Relaxed surfaces of Ti8CoOs3 (P4/mmm)

Miller indices refer to the conventional cell with roughly a = 3.1 Å, c = 19.2 Å. A slab's termination, or an adsorbate's site, needn't be the most stable one. Unless it was free, the lattice is the bulk crystal's, which may come from another functional.

A (221) slab (10 Co, 30 Os and 80 Ti atoms, net moment 0.7 μB), relaxed in r2SCAN with the first 46 atoms held:
120
Lattice="4.354 0 0 2.177 38.3713 0 0 0 25.4848" pbc="T T F"
Ti 4.354 20.455 10.693
Ti 2.177 22.239 10.794
Os 4.354 23.758 10.881
Ti 2.177 25.257 10.966
Ti 4.354 27.059 11.068
Os 2.177 28.562 11.154
Ti 4.354 30.066 11.239
Ti 2.177 31.868 11.341
Os 4.354 33.367 11.427
Ti 2.177 34.885 11.513
Ti 4.354 36.67 11.614
Co 2.177 38.124 11.697
Ti 2.177 1.207 11.78
Ti 4.354 2.992 11.881
Os 2.177 4.51 11.967
Ti 4.354 6.01 12.053
Ti 2.177 7.811 12.155
Os 4.354 9.315 12.24
Ti 2.177 10.819 12.326
Ti 4.354 12.62 12.428
Os 2.177 14.119 12.513
Ti 4.354 15.638 12.6
Ti 2.177 17.423 12.701
Co 4.354 18.877 12.784
Ti 2.177 20.331 12.866
Ti 4.354 22.116 12.968
Os 2.177 23.634 13.054
Ti 4.354 25.134 13.139
Ti 2.177 26.935 13.242
Os 4.354 28.439 13.327
Ti 2.177 29.943 13.413
Ti 4.354 31.744 13.515
Os 2.177 33.243 13.6
Ti 4.354 34.762 13.686
Ti 2.177 36.546 13.788
Co 4.354 38.001 13.87
Ti 4.354 1.084 13.953
Ti 2.177 2.869 14.055
Os 4.354 4.387 14.141
Ti 2.177 5.886 14.226
Ti 4.354 7.688 14.328
Os 2.177 9.191 14.414
Ti 4.354 10.695 14.499
Ti 2.177 12.497 14.602
Os 4.354 13.996 14.687
Ti 2.177 15.514 14.773
Co 4.354 0.181 7.649
Ti 2.177 1.381 7.628
Ti 4.354 3.338 7.593
Os 2.177 4.766 7.736
Ti 4.354 6.169 7.692
Ti 2.177 8.151 7.811
Os 4.354 9.549 7.998
Ti 2.177 10.963 7.975
Ti 4.354 12.944 8.086
Os 2.177 14.339 8.282
Ti 4.354 15.757 8.305
Ti 2.177 17.713 8.479
Ti 2.177 20.494 8.631
Co 4.354 19.092 8.657
Ti 4.354 22.468 8.678
Os 2.177 23.884 8.819
Ti 4.354 25.292 8.79
Ti 2.177 27.277 8.907
Os 4.354 28.678 9.087
Ti 2.177 30.096 9.068
Ti 4.354 32.092 9.182
Os 2.177 33.487 9.365
Ti 4.354 34.929 9.361
Ti 2.176 36.852 9.573
Co 4.353 38.25 9.572
Ti 4.353 1.369 9.653
Ti 2.177 3.105 9.724
Os 4.354 4.653 9.792
Ti 2.177 6.166 9.87
Ti 4.354 7.911 9.974
Os 2.177 9.436 10.056
Ti 4.354 10.961 10.147
Ti 2.176 12.701 10.244
Os 4.354 14.221 10.339
Ti 2.177 15.761 10.438
Ti 4.354 17.5 10.546
Co 2.177 18.99 10.595
Ti 4.354 17.268 14.852
Co 2.177 18.755 14.966
Ti 4.354 20.244 15.018
Ti 2.177 21.991 15.129
Os 4.354 23.532 15.228
Ti 2.177 25.053 15.324
Ti 4.354 26.795 15.421
Os 2.177 28.32 15.512
Ti 4.354 29.847 15.589
Ti 2.177 31.597 15.693
Os 4.354 33.118 15.776
Co 2.178 37.863 15.849
Ti 2.177 34.679 15.874
Ti 4.355 36.387 15.946
Ti 2.178 0.835 16.05
Ti 4.354 2.809 16.181
Os 2.177 4.253 16.202
Ti 4.354 5.655 16.384
Ti 2.177 7.654 16.499
Os 4.354 9.071 16.48
Ti 2.177 10.474 16.659
Os 2.177 13.868 16.749
Ti 4.354 12.46 16.777
Ti 4.354 15.283 16.891
Ti 2.177 17.253 16.927
Co 4.354 18.646 16.897
Ti 2.177 20.031 17.081
Ti 4.354 21.993 17.257
Os 2.177 23.414 17.284
Ti 4.354 24.81 17.481
Ti 2.177 26.796 17.594
Os 4.354 28.211 17.57
Ti 2.177 29.61 17.756
Os 2.177 32.955 17.83
Ti 2.178 36.653 17.776
Ti 4.354 31.584 17.873
Ti 4.354 34.416 17.953

A (221) slab (10 Co, 30 Os and 80 Ti atoms, net moment 1.7 μB), relaxed in r2SCAN with the first 46 atoms held:
120
Lattice="4.354 0 0 2.177 38.3713 0 0 0 25.465" pbc="T T F"
Os 4.354 9.315 10.696
Ti 2.177 10.819 10.781
Ti 4.354 12.62 10.884
Os 2.177 14.119 10.969
Ti 4.354 15.638 11.055
Ti 2.177 17.423 11.156
Co 4.354 18.877 11.239
Ti 2.177 20.331 11.322
Ti 4.354 22.116 11.423
Os 2.177 23.634 11.509
Ti 4.354 25.134 11.595
Ti 2.177 26.935 11.697
Os 4.354 28.439 11.782
Ti 2.177 29.943 11.868
Ti 4.354 31.744 11.97
Os 2.177 33.243 12.055
Ti 4.354 34.762 12.142
Ti 2.177 36.546 12.243
Co 4.354 38.001 12.326
Ti 4.354 1.084 12.408
Ti 2.177 2.869 12.51
Os 4.354 4.387 12.596
Ti 2.177 5.886 12.681
Ti 4.354 7.688 12.784
Os 2.177 9.191 12.869
Ti 4.354 10.695 12.955
Ti 2.177 12.497 13.057
Os 4.354 13.996 13.142
Ti 2.177 15.514 13.228
Ti 4.354 17.299 13.33
Co 2.177 18.753 13.413
Ti 4.354 20.208 13.495
Ti 2.177 21.992 13.597
Os 4.354 23.511 13.683
Ti 2.177 25.01 13.768
Ti 4.354 26.812 13.87
Os 2.177 28.315 13.956
Ti 4.354 29.819 14.041
Ti 2.177 31.621 14.144
Os 4.354 33.12 14.229
Ti 2.177 34.638 14.315
Ti 4.354 36.423 14.417
Co 2.177 37.877 14.499
Ti 2.177 0.96 14.582
Ti 4.354 2.745 14.683
Os 2.177 4.263 14.77
Ti 2.176 27.425 7.332
Ti 2.177 30.177 7.494
Os 4.354 28.805 7.562
Ti 4.353 32.105 7.63
Os 2.176 33.485 7.828
Ti 4.353 34.906 7.852
Ti 2.176 36.862 8.028
Ti 4.353 1.265 8.185
Ti 2.176 3.232 8.232
Co 4.353 38.242 8.216
Ti 2.177 6.053 8.331
Os 4.354 4.644 8.368
Ti 4.354 8.033 8.448
Os 2.177 9.434 8.63
Ti 4.354 10.848 8.613
Ti 2.177 12.832 8.718
Os 4.354 14.23 8.907
Ti 2.177 15.651 8.926
Ti 4.354 17.611 9.1
Co 2.177 18.991 9.278
Ti 4.354 20.393 9.255
Ti 2.177 22.339 9.314
Os 4.354 23.751 9.439
Ti 2.177 25.209 9.438
Ti 4.354 27.058 9.477
Os 2.177 28.576 9.586
Ti 4.353 30.106 9.706
Ti 2.177 31.84 9.797
Os 4.354 33.363 9.886
Ti 2.176 34.902 9.983
Ti 4.353 36.644 10.095
Co 2.176 38.13 10.147
Ti 2.176 1.243 10.261
Ti 4.353 2.988 10.349
Os 2.177 4.529 10.425
Ti 4.354 6.05 10.504
Ti 2.177 7.786 10.605
Ti 4.354 5.796 14.863
Ti 2.177 7.537 14.961
Os 4.354 9.064 15.052
Ti 2.177 10.588 15.133
Ti 4.355 12.327 15.235
Os 2.177 13.848 15.314
Ti 4.354 15.388 15.39
Ti 2.178 17.13 15.48
Co 4.354 18.611 15.586
Ti 2.177 20.102 15.625
Ti 4.354 21.844 15.738
Os 2.177 23.393 15.869
Ti 4.354 24.902 15.988
Ti 2.178 26.747 16.026
Os 4.355 28.206 16.029
Ti 2.178 29.608 16.192
Ti 4.354 31.579 16.317
Os 2.177 32.995 16.29
Ti 4.354 34.41 16.431
Ti 2.177 36.371 16.48
Co 4.354 37.765 16.464
Ti 4.354 0.777 16.64
Ti 2.177 2.734 16.809
Os 4.354 4.156 16.831
Ti 2.177 5.552 17.02
Ti 4.354 7.531 17.133
Os 2.177 8.944 17.112
Ti 4.355 10.344 17.293
Ti 2.177 12.321 17.409
Os 4.354 13.728 17.371
Ti 2.178 15.141 17.506
Co 2.178 18.507 17.523
Ti 4.355 17.101 17.551
Ti 4.355 19.869 17.697
Ti 2.177 21.779 17.905
Os 4.354 23.157 17.885
Ti 2.177 24.533 18.133

A (105) slab (10 Co, 30 Os and 80 Ti atoms), relaxed in r2SCAN with the first 44 atoms held:
120
Lattice="3.0787 0 0 0 49.1475 0 0 0 26.619" pbc="T T F"
Os 1.539 19.609 11.167
Os 1.539 44.183 11.167
Ti 0 17.46 11.415
Ti 0 42.033 11.415
Ti 1.539 15.102 11.495
Ti 1.539 39.676 11.495
Co 0 13.002 11.782
Co 0 37.576 11.782
Ti 0 8.545 12.15
Ti 1.539 10.902 12.07
Ti 0 33.118 12.15
Ti 1.539 35.476 12.07
Os 1.539 6.395 12.397
Os 1.539 30.969 12.397
Ti 1.539 1.889 12.726
Ti 0 4.26 12.656
Ti 1.539 26.463 12.726
Ti 0 28.834 12.656
Os 0 24.325 12.982
Os 0 48.898 12.982
Ti 1.539 22.186 13.238
Ti 1.539 46.76 13.238
Ti 0 19.816 13.308
Ti 0 44.389 13.308
Os 1.539 17.681 13.567
Os 1.539 42.254 13.567
Ti 0 15.531 13.814
Ti 0 40.105 13.814
Ti 1.539 13.173 13.894
Ti 1.539 37.747 13.894
Co 0 11.074 14.182
Co 0 35.647 14.182
Ti 0 6.616 14.549
Ti 1.539 8.974 14.469
Ti 0 31.19 14.549
Ti 1.539 33.548 14.469
Os 1.539 4.466 14.797
Os 1.539 29.04 14.797
Ti 0 2.332 15.056
Ti 1.539 24.534 15.125
Ti 0 26.905 15.056
Ti 1.539 49.108 15.125
Os 0 22.396 15.382
Os 0 46.97 15.382
Ti 0 12.391 7.412
Ti 0 36.965 7.412
Os 1.539 10.499 7.78
Os 1.539 35.072 7.78
Ti 1.539 5.7 7.888
Ti 0 8.295 7.856
Ti 1.539 30.274 7.888
Ti 0 32.869 7.856
Ti 1.539 1.625 8.433
Os 0 3.761 8.351
Ti 1.539 26.199 8.433
Os 0 28.335 8.351
Ti 0 23.592 8.473
Ti 0 48.165 8.473
Os 1.539 21.663 8.941
Os 1.539 46.237 8.941
Ti 1.539 16.838 9.147
Ti 0 19.473 9.071
Ti 1.539 41.411 9.147
Ti 0 44.046 9.071
Co 0 14.914 9.559
Co 0 39.488 9.559
Ti 1.539 12.864 9.691
Ti 1.539 37.437 9.691
Ti 0 10.542 9.811
Ti 0 35.115 9.811
Os 1.539 8.353 9.962
Os 1.539 32.927 9.962
Ti 0 6.216 10.199
Ti 0 30.79 10.199
Ti 1.539 3.881 10.371
Ti 1.539 28.455 10.371
Os 0 1.698 10.559
Os 0 26.272 10.559
Ti 1.539 24.129 10.787
Ti 1.539 48.703 10.787
Ti 0 21.797 10.951
Ti 0 46.371 10.951
Ti 1.539 20.211 15.582
Ti 1.539 44.785 15.582
Ti 0 17.878 15.758
Ti 0 42.452 15.758
Os 1.539 15.745 15.983
Os 1.539 40.319 15.983
Ti 0 13.564 16.161
Ti 0 38.138 16.161
Ti 1.539 11.233 16.353
Ti 1.539 35.807 16.353
Co 0 9.145 16.62
Co 0 33.719 16.62
Ti 1.539 7.008 16.774
Ti 1.539 31.581 16.774
Ti 0 4.635 16.971
Ti 0 29.209 16.971
Os 1.539 2.44 17.102
Os 1.539 27.014 17.102
Ti 0 0.513 17.471
Ti 1.539 22.476 17.516
Ti 0 25.087 17.471
Ti 1.539 47.05 17.516
Os 0 20.347 17.601
Os 0 44.92 17.601
Ti 0 15.827 18.116
Ti 1.539 18.414 18.072
Ti 0 40.401 18.116
Ti 1.539 42.988 18.072
Os 1.539 13.716 18.19
Os 1.539 38.29 18.19
Co 0 7.173 18.63
Ti 0 11.776 18.638
Co 0 31.746 18.63
Ti 0 36.35 18.638
Ti 1.539 9.214 18.683
Ti 1.539 33.788 18.683
Ti 1.539 5.498 19.203
Ti 1.539 30.072 19.203
